Relaxed structures from a DFT study of EtCp adsorbed on Ru(0001)

They can include metastable forms and reference structures, such as a clean host or a free molecule. Learned potentials proposed many of the starting structures, and made any amorphous part.

A slab (C7H9Ru64), relaxed in rev-vdW-DF2 with the first 32 atoms held:
80
Lattice="10.8425 0 0 -5.4212 9.3898 0 0 0 25" pbc="T T F"
Ru 0 1.565 6
Ru 2.711 1.565 6
Ru 5.421 1.565 6
Ru 8.132 1.565 6
Ru -1.355 3.912 6
Ru 1.355 3.912 6
Ru 4.066 3.912 6
Ru 6.777 3.912 6
Ru -2.711 6.26 6
Ru 0 6.26 6
Ru 2.711 6.26 6
Ru 5.421 6.26 6
Ru -4.066 8.607 6
Ru -1.355 8.607 6
Ru 1.355 8.607 6
Ru 4.066 8.607 6
Ru 1.355 0.783 8.138
Ru 4.066 0.783 8.138
Ru 6.777 0.783 8.138
Ru 9.487 0.783 8.138
Ru 0 3.13 8.138
Ru 2.711 3.13 8.138
Ru 5.421 3.13 8.138
Ru 8.132 3.13 8.138
Ru -1.355 5.477 8.138
Ru 1.355 5.477 8.138
Ru 4.066 5.477 8.138
Ru 6.777 5.477 8.138
Ru -2.711 7.825 8.138
Ru 0 7.825 8.138
Ru 2.711 7.825 8.138
Ru 5.421 7.825 8.138
Ru 1.356 3.912 10.247
Ru 0.005 1.555 10.257
Ru 2.714 1.56 10.267
Ru 5.428 1.561 10.264
Ru 8.141 1.562 10.263
Ru -1.345 3.903 10.268
Ru 4.073 3.913 10.266
Ru 6.785 3.905 10.281
Ru -2.706 6.257 10.28
Ru 0.013 6.256 10.268
Ru 2.722 6.261 10.257
Ru 5.431 6.258 10.279
Ru -4.06 8.601 10.279
Ru -1.345 8.604 10.281
Ru 1.363 8.601 10.263
Ru 4.07 8.605 10.275
Ru 1.343 0.74 12.33
Ru 4.084 0.756 12.327
Ru 6.779 0.781 12.335
Ru 9.466 0.764 12.328
Ru 2.736 3.115 12.333
Ru 5.455 3.126 12.327
Ru 8.122 3.12 12.328
Ru -1.379 5.49 12.317
Ru 4.099 5.508 12.332
Ru 6.776 5.469 12.334
Ru -2.704 7.829 12.333
Ru 0.003 7.838 12.328
Ru 5.422 7.824 12.336
Ru 2.716 7.854 12.328
Ru -0.005 3.131 12.397
Ru 1.35 5.482 12.389
C 2.386 4.657 14.445
C 1.183 2.657 14.458
C 2.549 3.199 14.466
C 0.226 3.732 14.522
C 0.987 5.001 14.515
H 0.964 1.637 14.79
H 3.187 5.333 14.766
H 3.727 1.473 14.964
H 4.626 2.996 14.976
H -0.752 3.634 14.996
H 0.621 5.909 14.996
C 3.656 2.539 15.256
C 3.446 2.651 16.772
H 2.504 2.17 17.077
H 3.407 3.704 17.088
H 4.268 2.163 17.315

A slab (C7H9Ru64), relaxed in rev-vdW-DF2 with the first 32 atoms held:
80
Lattice="10.8425 0 0 -5.4212 9.3898 0 0 0 25" pbc="T T F"
Ru 0 1.565 6
Ru 2.711 1.565 6
Ru 5.421 1.565 6
Ru 8.132 1.565 6
Ru -1.355 3.912 6
Ru 1.355 3.912 6
Ru 4.066 3.912 6
Ru 6.777 3.912 6
Ru -2.711 6.26 6
Ru 0 6.26 6
Ru 2.711 6.26 6
Ru 5.421 6.26 6
Ru -4.066 8.607 6
Ru -1.355 8.607 6
Ru 1.355 8.607 6
Ru 4.066 8.607 6
Ru 1.355 0.783 8.138
Ru 4.066 0.783 8.138
Ru 6.777 0.783 8.138
Ru 9.487 0.783 8.138
Ru 0 3.13 8.138
Ru 2.711 3.13 8.138
Ru 5.421 3.13 8.138
Ru 8.132 3.13 8.138
Ru -1.355 5.477 8.138
Ru 1.355 5.477 8.138
Ru 4.066 5.477 8.138
Ru 6.777 5.477 8.138
Ru -2.711 7.825 8.138
Ru 0 7.825 8.138
Ru 2.711 7.825 8.138
Ru 5.421 7.825 8.138
Ru 0.002 1.561 10.267
Ru 2.722 1.559 10.265
Ru 5.424 1.558 10.268
Ru 8.143 1.559 10.265
Ru -1.354 3.904 10.271
Ru 1.361 3.903 10.277
Ru 4.074 3.907 10.265
Ru 6.784 3.911 10.253
Ru -2.708 6.257 10.26
Ru 0.007 6.257 10.281
Ru 2.716 6.259 10.28
Ru 5.428 6.26 10.256
Ru -4.059 8.597 10.261
Ru -1.351 8.604 10.274
Ru 1.363 8.597 10.279
Ru 4.076 8.604 10.275
Ru 1.361 0.781 12.334
Ru 4.033 0.756 12.324
Ru 9.53 0.76 12.326
Ru 0.024 3.123 12.327
Ru 2.691 3.121 12.325
Ru 5.404 3.123 12.339
Ru -1.327 5.5 12.315
Ru 1.362 5.469 12.332
Ru 4.049 5.507 12.32
Ru -2.702 7.842 12.329
Ru -0.007 7.808 12.332
Ru 2.726 7.805 12.329
Ru 5.422 7.846 12.326
Ru 6.784 0.741 12.35
Ru 8.158 3.136 12.376
Ru 6.783 5.473 12.41
H 6.722 0.422 14.253
C 6.909 2.657 14.541
C 5.642 3.377 14.477
C 7.985 3.615 14.532
C 5.959 4.812 14.492
C 7.385 4.966 14.525
H 9.171 0.979 14.906
H 5.255 5.564 14.854
H -2.949 5.832 14.949
C 7.006 1.238 15.019
H 4.747 2.985 14.968
H -1.885 3.418 14.984
C 8.341 0.831 15.623
H 6.182 1.072 15.738
H 2.911 9.156 15.895
H 8.561 1.425 16.524

A slab (C7H9Ru64), relaxed in rev-vdW-DF2 with the first 32 atoms held:
80
Lattice="10.8425 0 0 -5.4212 9.3898 0 0 0 25" pbc="T T F"
Ru 0 1.565 6
Ru 2.711 1.565 6
Ru 5.421 1.565 6
Ru 8.132 1.565 6
Ru -1.355 3.912 6
Ru 1.355 3.912 6
Ru 4.066 3.912 6
Ru 6.777 3.912 6
Ru -2.711 6.26 6
Ru 0 6.26 6
Ru 2.711 6.26 6
Ru 5.421 6.26 6
Ru -4.066 8.607 6
Ru -1.355 8.607 6
Ru 1.355 8.607 6
Ru 4.066 8.607 6
Ru 1.355 0.783 8.138
Ru 4.066 0.783 8.138
Ru 6.777 0.783 8.138
Ru 9.487 0.783 8.138
Ru 0 3.13 8.138
Ru 2.711 3.13 8.138
Ru 5.421 3.13 8.138
Ru 8.132 3.13 8.138
Ru -1.355 5.477 8.138
Ru 1.355 5.477 8.138
Ru 4.066 5.477 8.138
Ru 6.777 5.477 8.138
Ru -2.711 7.825 8.138
Ru 0 7.825 8.138
Ru 2.711 7.825 8.138
Ru 5.421 7.825 8.138
Ru 0.004 1.559 10.264
Ru 2.714 1.565 10.275
Ru 5.43 1.559 10.28
Ru 8.141 1.562 10.274
Ru -1.354 3.912 10.262
Ru 1.363 3.912 10.265
Ru 4.07 3.917 10.27
Ru 6.785 3.912 10.261
Ru -2.701 6.255 10.257
Ru 0.008 6.253 10.273
Ru 2.713 6.252 10.265
Ru 5.428 6.253 10.253
Ru -4.061 8.604 10.265
Ru -1.345 8.603 10.28
Ru 1.355 8.607 10.278
Ru 4.073 8.608 10.267
Ru 1.365 0.805 12.326
Ru 4.066 0.78 12.331
Ru 6.777 0.796 12.331
Ru 9.49 0.825 12.325
Ru -0.002 3.126 12.334
Ru 2.7 3.111 12.328
Ru 5.431 3.094 12.315
Ru 8.149 3.116 12.327
Ru 1.32 5.45 12.327
Ru -1.331 5.465 12.326
Ru -2.668 7.829 12.321
Ru -0.016 7.821 12.329
Ru 5.433 7.844 12.338
Ru 4.066 5.452 12.375
Ru 6.778 5.472 12.409
Ru 2.68 7.836 12.351
H 2.412 8.041 14.248
C 6.036 5.221 14.525
C 4.565 5.368 14.534
C 6.607 6.537 14.489
C 4.264 6.776 14.541
C 5.516 7.522 14.476
H -3.233 6.777 14.847
H 1.692 5.636 14.907
H 6.538 4.351 14.951
H 3.913 4.62 14.985
C 2.982 7.394 15.016
H 5.619 8.493 14.966
C 1.969 6.434 15.621
H 3.244 8.195 15.732
H 1.045 6.966 15.887
H 2.375 5.955 16.526

A slab (C7H9Ru64), relaxed in rev-vdW-DF2 with the first 32 atoms held:
80
Lattice="10.8425 0 0 -5.4212 9.3898 0 0 0 25" pbc="T T F"
Ru 0 1.565 6
Ru 2.711 1.565 6
Ru 5.421 1.565 6
Ru 8.132 1.565 6
Ru -1.355 3.912 6
Ru 1.355 3.912 6
Ru 4.066 3.912 6
Ru 6.777 3.912 6
Ru -2.711 6.26 6
Ru 0 6.26 6
Ru 2.711 6.26 6
Ru 5.421 6.26 6
Ru -4.066 8.607 6
Ru -1.355 8.607 6
Ru 1.355 8.607 6
Ru 4.066 8.607 6
Ru 1.355 0.783 8.138
Ru 4.066 0.783 8.138
Ru 6.777 0.783 8.138
Ru 9.487 0.783 8.138
Ru 0 3.13 8.138
Ru 2.711 3.13 8.138
Ru 5.421 3.13 8.138
Ru 8.132 3.13 8.138
Ru -1.355 5.477 8.138
Ru 1.355 5.477 8.138
Ru 4.066 5.477 8.138
Ru 6.777 5.477 8.138
Ru -2.711 7.825 8.138
Ru 0 7.825 8.138
Ru 2.711 7.825 8.138
Ru 5.421 7.825 8.138
Ru 0.008 6.257 10.248
Ru 0.015 1.565 10.278
Ru 2.72 1.56 10.273
Ru 5.428 1.563 10.273
Ru 8.135 1.566 10.274
Ru -1.349 3.904 10.261
Ru 1.362 3.913 10.27
Ru 4.075 3.911 10.262
Ru 6.784 3.908 10.273
Ru -2.707 6.256 10.254
Ru 2.719 6.257 10.27
Ru 5.424 6.26 10.266
Ru -4.058 8.604 10.272
Ru -1.351 8.603 10.266
Ru 1.364 8.606 10.269
Ru 4.075 8.601 10.274
Ru 1.345 0.801 12.328
Ru 4.073 0.813 12.322
Ru 6.802 0.807 12.325
Ru 9.493 0.787 12.33
Ru 0.015 3.115 12.327
Ru 2.716 3.139 12.333
Ru 5.418 3.124 12.33
Ru 8.133 3.104 12.325
Ru -1.339 5.476 12.34
Ru 1.387 5.462 12.323
Ru 4.053 5.478 12.326
Ru 6.748 5.458 12.341
Ru 2.748 7.832 12.323
Ru 5.392 7.841 12.32
Ru -2.707 7.839 12.401
Ru 0.019 7.844 12.403
H 6.609 5.383 14.364
C -1.257 5.91 14.461
C -2.478 6.721 14.53
C -0.126 6.85 14.481
C -2.11 8.109 14.543
C -0.634 8.192 14.522
H 0.868 6.566 14.833
H -0.087 9.035 14.944
H -1.188 4.95 14.979
C 7.057 6.185 15.037
H -2.739 8.884 14.984
H 6.309 6.993 15.068
H 7.818 4.607 16.35
C 7.176 5.498 16.405
H 6.185 5.182 16.758
H -3.235 6.191 17.143

A slab (C7H9Ru64), relaxed in rev-vdW-DF2 with the first 32 atoms held:
80
Lattice="10.8425 0 0 -5.4212 9.3898 0 0 0 25" pbc="T T F"
Ru 0 1.565 6
Ru 2.711 1.565 6
Ru 5.421 1.565 6
Ru 8.132 1.565 6
Ru -1.355 3.912 6
Ru 1.355 3.912 6
Ru 4.066 3.912 6
Ru 6.777 3.912 6
Ru -2.711 6.26 6
Ru 0 6.26 6
Ru 2.711 6.26 6
Ru 5.421 6.26 6
Ru -4.066 8.607 6
Ru -1.355 8.607 6
Ru 1.355 8.607 6
Ru 4.066 8.607 6
Ru 1.355 0.783 8.138
Ru 4.066 0.783 8.138
Ru 6.777 0.783 8.138
Ru 9.487 0.783 8.138
Ru 0 3.13 8.138
Ru 2.711 3.13 8.138
Ru 5.421 3.13 8.138
Ru 8.132 3.13 8.138
Ru -1.355 5.477 8.138
Ru 1.355 5.477 8.138
Ru 4.066 5.477 8.138
Ru 6.777 5.477 8.138
Ru -2.711 7.825 8.138
Ru 0 7.825 8.138
Ru 2.711 7.825 8.138
Ru 5.421 7.825 8.138
Ru 0.005 1.563 10.265
Ru 2.716 1.563 10.267
Ru 5.432 1.564 10.269
Ru 8.138 1.557 10.26
Ru -1.35 3.903 10.265
Ru 1.362 3.904 10.28
Ru 4.072 3.908 10.263
Ru 6.786 3.91 10.252
Ru -2.709 6.256 10.267
Ru 0.009 6.258 10.281
Ru 2.715 6.258 10.278
Ru 5.422 6.262 10.255
Ru -4.057 8.6 10.258
Ru -1.352 8.599 10.277
Ru 1.363 8.601 10.277
Ru 4.076 8.604 10.276
Ru 6.806 0.743 12.324
Ru 1.349 0.78 12.331
Ru 4.058 0.766 12.339
Ru 9.514 0.765 12.325
Ru 0.02 3.12 12.329
Ru 2.68 3.131 12.327
Ru 5.407 3.112 12.347
Ru -1.324 5.491 12.316
Ru 1.366 5.47 12.333
Ru 4.045 5.503 12.332
Ru -2.71 7.83 12.325
Ru 0.007 7.814 12.327
Ru 2.72 7.824 12.336
Ru 5.425 7.858 12.326
Ru 8.139 3.126 12.418
Ru 6.787 5.487 12.381
H 3.872 0.819 14.44
C 5.785 4.685 14.41
C 7.084 2.739 14.489
C 5.683 3.216 14.474
C 7.981 3.86 14.535
C 7.167 5.093 14.502
H 4.956 5.323 14.742
H 7.357 1.748 14.861
H -1.868 3.82 14.983
H -3.357 6.02 14.98
H 3.681 3.131 15.234
H 5.397 0.556 15.353
C 4.454 1.12 15.352
C 4.648 2.626 15.414
H 3.834 0.762 16.188
H 4.949 2.897 16.447
